Relaxed surfaces of CaY2K2Te5 (R3m)

Miller indices refer to the conventional cell with roughly a = 4.4 Å, c = 60.7 Å. A slab's termination, or an adsorbate's site, needn't be the most stable one. Unless it was free, the lattice is the bulk crystal's, which may come from another functional.

A (1 0 -1 10) slab (4 Ca, 8 K, 20 Te and 8 Y atoms), relaxed in r2SCAN+rVV10 with the first 20 atoms held:
40
Lattice="4.4886 0 0 0 23.719 0 0 0 25.7712" pbc="T T F"
Te 2.244 17.398 11.036
Te 2.244 7.802 11.106
K 0 5.212 11.249
Y 0 9.965 11.243
K 0 14.803 11.181
Te 2.244 21.923 11.178
Y 0 0.374 11.31
Ca 0 19.39 11.284
Te 2.244 12.076 11.412
Te 2.244 2.486 11.479
Te 0 19.521 14.292
Te 0 0.328 14.434
Te 0 9.926 14.362
K 2.244 16.927 14.437
K 2.244 7.335 14.505
Y 2.244 12.088 14.499
Ca 2.244 21.513 14.539
Y 2.244 2.497 14.566
Te 0 4.61 14.735
Te 0 14.2 14.668
Te 0 15.199 7.586
Te 0 5.712 7.741
K 2.244 12.674 7.723
K 2.244 3.083 7.807
Te 0 19.87 7.893
Ca 2.244 17.117 8.016
Te 0 9.862 8.117
Te 0 0.322 8.217
Y 2.244 7.744 8.165
Y 2.244 21.866 8.234
Ca 0 0.008 17.605
Y 0 14.28 17.604
Te 2.244 2.445 17.71
Y 0 4.688 17.676
Te 2.244 12.093 17.654
Te 2.244 21.761 17.677
K 0 19.01 17.805
K 0 9.473 17.897
Te 2.244 16.248 18.049
Te 2.244 6.617 18.113

A (11-20) slab (5 Ca, 10 K, 25 Te and 10 Y atoms), relaxed in r2SCAN+rVV10 with the first 10 atoms held:
50
Lattice="7.7744 0 0 2.5915 19.867 0 0 0 24.5371" pbc="T T F"
Te 2.591 2.081 12.269
Y 5.183 3.827 12.269
Te 7.774 5.504 12.269
K 2.591 7.912 12.269
Te 5.183 10.16 12.269
Y 7.774 11.897 12.269
Te 2.591 13.573 12.269
K 5.183 15.983 12.269
Te 7.774 18.235 12.269
Ca 2.591 19.769 12.269
Te 7.94 18.52 7.388
K 2.643 8.015 7.533
K 5.285 16.036 7.545
Te 7.527 5.283 7.686
Te 5.369 10.289 7.675
Te 2.428 13.426 7.669
Te 2.638 2.125 7.823
Ca 0.099 0.057 7.948
Y 5.121 3.706 8.205
Y 7.77 11.9 8.228
K 9.061 16.062 9.8
Ca 6.578 19.734 9.846
Y 1.26 3.851 9.944
K 6.472 7.876 9.902
Y 3.883 11.907 9.91
Te 3.967 18.177 9.953
Te 3.823 5.579 10.069
Te 1.356 10.072 10.089
Te 6.424 13.688 10.11
Te 6.515 1.992 10.167
Te 6.515 1.992 14.37
Te 1.356 10.072 14.448
Te 6.424 13.688 14.427
Te 3.823 5.579 14.468
Y 1.26 3.851 14.593
K 6.472 7.876 14.635
Y 3.883 11.907 14.628
Te 3.967 18.177 14.584
K 9.061 16.062 14.737
Ca 6.578 19.734 14.691
Y 5.121 3.706 16.332
Y 7.77 11.9 16.31
Ca 0.099 0.057 16.589
Te 2.638 2.125 16.714
Te 7.527 5.283 16.851
Te 5.369 10.289 16.862
Te 2.428 13.426 16.868
K 2.643 8.015 17.004
K 5.285 16.036 16.992
Te 7.94 18.52 17.149

A (1 0 -1 10) slab (8 Ca, 16 K, 40 Te and 16 Y atoms), relaxed in r2SCAN+rVV10 with the first 20 atoms held:
80
Lattice="8.9771 0 0 0 23.719 0 0 0 28.5837" pbc="T T F"
Te 0 19.521 14.292
Te 4.489 19.521 14.292
Te 0 0.328 14.434
Te 4.489 0.328 14.434
Te 0 9.926 14.362
Te 4.489 9.926 14.362
K 2.244 16.927 14.437
K 6.733 16.927 14.437
K 2.244 7.335 14.505
K 6.733 7.335 14.505
Y 2.244 12.088 14.499
Y 6.733 12.088 14.499
Ca 2.244 21.513 14.539
Ca 6.733 21.513 14.539
Y 2.244 2.497 14.566
Y 6.733 2.497 14.566
Te 0 4.61 14.735
Te 4.489 4.61 14.735
Te 0 14.2 14.668
Te 4.489 14.2 14.668
Te 0 15.455 7.374
Te 4.489 5.807 7.749
Te 0 5.816 7.758
K 2.229 3.117 7.934
K 6.748 3.117 7.934
K 2.069 12.572 7.873
K 6.908 12.572 7.873
Te 4.489 19.849 7.889
Te 0 20.068 7.911
Te 0 9.903 8.127
Te 4.489 9.983 8.114
Ca 1.969 17.739 8.056
Ca 7.008 17.739 8.056
Te 0 0.39 8.207
Te 4.489 0.418 8.19
Y 2.257 7.781 8.263
Y 6.72 7.781 8.263
Y 2.289 22.067 8.43
Y 6.688 22.067 8.43
Te 2.273 17.363 10.96
Te 6.704 17.363 10.96
K 0 14.849 11.063
K 0 5.179 11.244
K 4.489 5.176 11.242
Te 2.25 7.862 11.213
Te 6.727 7.862 11.213
Ca 4.489 19.489 11.237
Y 0 0.473 11.331
Y 4.489 0.469 11.329
Y 0 10.024 11.279
Y 4.489 10.04 11.268
K 4.489 14.824 11.347
Ca 0 19.483 11.277
Te 2.241 12.154 11.357
Te 6.736 12.154 11.357
Te 2.245 21.94 11.365
Te 6.732 21.94 11.365
Te 2.248 2.569 11.46
Te 6.729 2.569 11.46
Ca 4.489 0.102 17.555
Ca 0 0.287 17.615
Te 2.246 12.044 17.612
Te 6.732 12.044 17.612
Y 0 14.23 17.609
Y 4.489 14.229 17.616
Te 2.265 2.496 17.744
Te 6.712 2.496 17.744
Y 0 4.697 17.659
Y 4.489 4.713 17.662
Te 1.98 21.741 17.704
Te 6.997 21.741 17.704
K 4.489 18.937 17.776
K 0 18.894 17.911
K 0 9.394 17.963
K 4.489 9.391 17.959
Te 2.247 16.184 18.038
Te 6.731 16.184 18.038
Te 2.239 6.661 18.088
Te 6.738 6.661 18.088
Te 4.489 21.764 19.614

A (1 0 -1 10) slab (8 Ca, 16 K, 40 Te and 16 Y atoms), relaxed in r2SCAN+rVV10 with the first 20 atoms held:
80
Lattice="8.9771 0 0 0 23.719 0 0 0 28.5837" pbc="T T F"
Te 0 19.521 14.292
Te 4.489 19.521 14.292
Te 0 0.328 14.434
Te 4.489 0.328 14.434
Te 0 9.926 14.362
Te 4.489 9.926 14.362
K 2.244 16.927 14.437
K 6.733 16.927 14.437
K 2.244 7.335 14.505
K 6.733 7.335 14.505
Y 2.244 12.088 14.499
Y 6.733 12.088 14.499
Ca 2.244 21.513 14.539
Ca 6.733 21.513 14.539
Y 2.244 2.497 14.566
Y 6.733 2.497 14.566
Te 0 4.61 14.735
Te 4.489 4.61 14.735
Te 0 14.2 14.668
Te 4.489 14.2 14.668
Te 0 15.443 7.368
Te 4.489 5.799 7.749
Te 0 5.811 7.757
K 2.226 3.11 7.925
K 6.751 3.11 7.925
K 2.071 12.565 7.87
K 6.906 12.565 7.87
Te 4.489 19.836 7.886
Te 0 20.059 7.911
Ca 1.969 17.723 8.049
Ca 7.008 17.723 8.049
Te 0 9.897 8.127
Te 4.489 9.976 8.112
Te 0 0.371 8.214
Te 4.489 0.415 8.188
Y 2.258 7.776 8.262
Y 6.719 7.776 8.262
Y 2.298 22.054 8.426
Y 6.679 22.054 8.426
Te 2.274 17.358 10.955
Te 6.704 17.358 10.955
K 0 14.844 11.066
K 0 5.179 11.243
K 4.489 5.178 11.243
Te 2.25 7.859 11.212
Te 6.727 7.859 11.212
Ca 4.489 19.48 11.242
Y 0 0.468 11.333
Y 4.489 0.461 11.328
Y 0 10.023 11.279
Y 4.489 10.037 11.269
K 4.489 14.817 11.343
Ca 0 19.468 11.28
Te 2.242 12.149 11.354
Te 6.736 12.149 11.354
Te 2.244 21.936 11.361
Te 6.733 21.936 11.361
Te 2.249 2.564 11.459
Te 6.728 2.564 11.459
Ca 4.489 0.062 17.593
Ca 0 0.246 17.626
Te 2.246 12.053 17.611
Te 6.732 12.053 17.611
Y 0 14.242 17.61
Y 4.489 14.243 17.616
Te 2.26 2.489 17.734
Te 6.717 2.489 17.734
Y 0 4.694 17.662
Y 4.489 4.705 17.665
Te 2.021 21.742 17.678
Te 6.956 21.742 17.678
K 4.489 18.995 17.831
K 0 18.924 17.915
K 0 9.402 17.96
K 4.489 9.4 17.956
Te 2.247 16.198 18.032
Te 6.73 16.198 18.032
Te 2.241 6.659 18.084
Te 6.736 6.659 18.084
Te 4.489 21.81 19.759

A (0001) slab (2 Ca, 4 K, 10 Te and 4 Y atoms), relaxed in r2SCAN+rVV10 with the first 10 atoms held:
20
Lattice="4.4886 0 0 0 7.7744 0 0 0 35.427" pbc="T T F"
Te 0 0 13.441
Te 2.244 3.887 13.441
K 0 2.591 15.851
K 2.244 6.479 15.851
Te 2.244 1.296 18.103
Te 0 5.183 18.103
Ca 0 0 19.637
Ca 2.244 3.887 19.637
Te 0 2.591 21.816
Te 2.244 6.479 21.816
K 0 0.009 8.087
Te 0 2.636 10.017
Te 2.244 6.434 10.033
Y 2.244 1.317 11.726
Y 0 5.164 11.764
Y 0 5.203 23.536
Y 2.244 1.275 23.563
Te 2.244 3.92 25.242
Te 0 7.741 25.249
K 0 2.578 27.26

A (10-17) slab (6 Ca, 12 K, 30 Te and 12 Y atoms), relaxed in r2SCAN+rVV10 with the first 26 atoms held:
60
Lattice="8.9771 0 0 -2.2443 21.8395 0 0 0 26.1684" pbc="T T F"
Te 2.244 20.388 11.138
Te 6.733 20.388 11.138
K 2.244 1.278 11.316
K 6.733 1.278 11.316
Te 0 3.861 11.561
Te 4.489 3.861 11.561
Y 2.244 5.979 12.019
Y 6.733 5.979 12.019
Te 0 8.042 12.501
Te 4.489 8.042 12.501
K 2.244 10.773 12.679
K 6.733 10.773 12.679
Te 0 13.36 12.922
Te 4.489 13.36 12.922
Ca 2.244 15.293 13.464
Ca 6.733 15.293 13.464
Te 0 17.814 13.738
Te 4.489 17.814 13.738
Y 2.244 19.939 14.192
Y 6.733 19.939 14.192
Te 2.244 0.163 14.674
Te 6.733 0.163 14.674
K 0 2.892 14.852
K 4.489 2.892 14.852
Te 2.244 5.475 15.097
Te 6.733 5.475 15.097
K 4.487 0.047 7.496
Te 2.241 2.436 7.918
Te 6.736 2.431 7.926
Y -0.001 4.302 8.642
Y 4.49 4.326 8.644
K -0.002 9.22 8.921
K 4.49 9.216 8.923
Te 2.236 6.449 8.974
Te 6.741 6.449 8.963
Te 2.245 11.742 9.181
Te 6.732 11.746 9.181
Ca 0.002 13.565 9.89
Ca 4.486 13.566 9.89
Te 2.244 16.327 10.17
Te 6.733 16.292 10.186
Y -0.022 18.229 10.833
Y 4.51 18.229 10.833
Y -0.031 7.67 15.391
Y 4.52 7.67 15.391
Te 2.244 9.461 16.25
Te 6.733 9.536 16.189
K 0.01 12.319 16.294
K 4.478 12.32 16.295
Te 2.242 15.037 16.609
Te 6.734 15.032 16.607
Ca -0.003 16.994 16.832
Ca 4.49 16.989 16.831
Te 2.255 19.35 17.257
Te 6.721 19.35 17.267
Y -0.001 21.562 17.592
Y 4.489 21.61 17.596
Te 0.014 1.545 18.333
Te 4.473 1.541 18.339
K 2.246 4.163 18.394
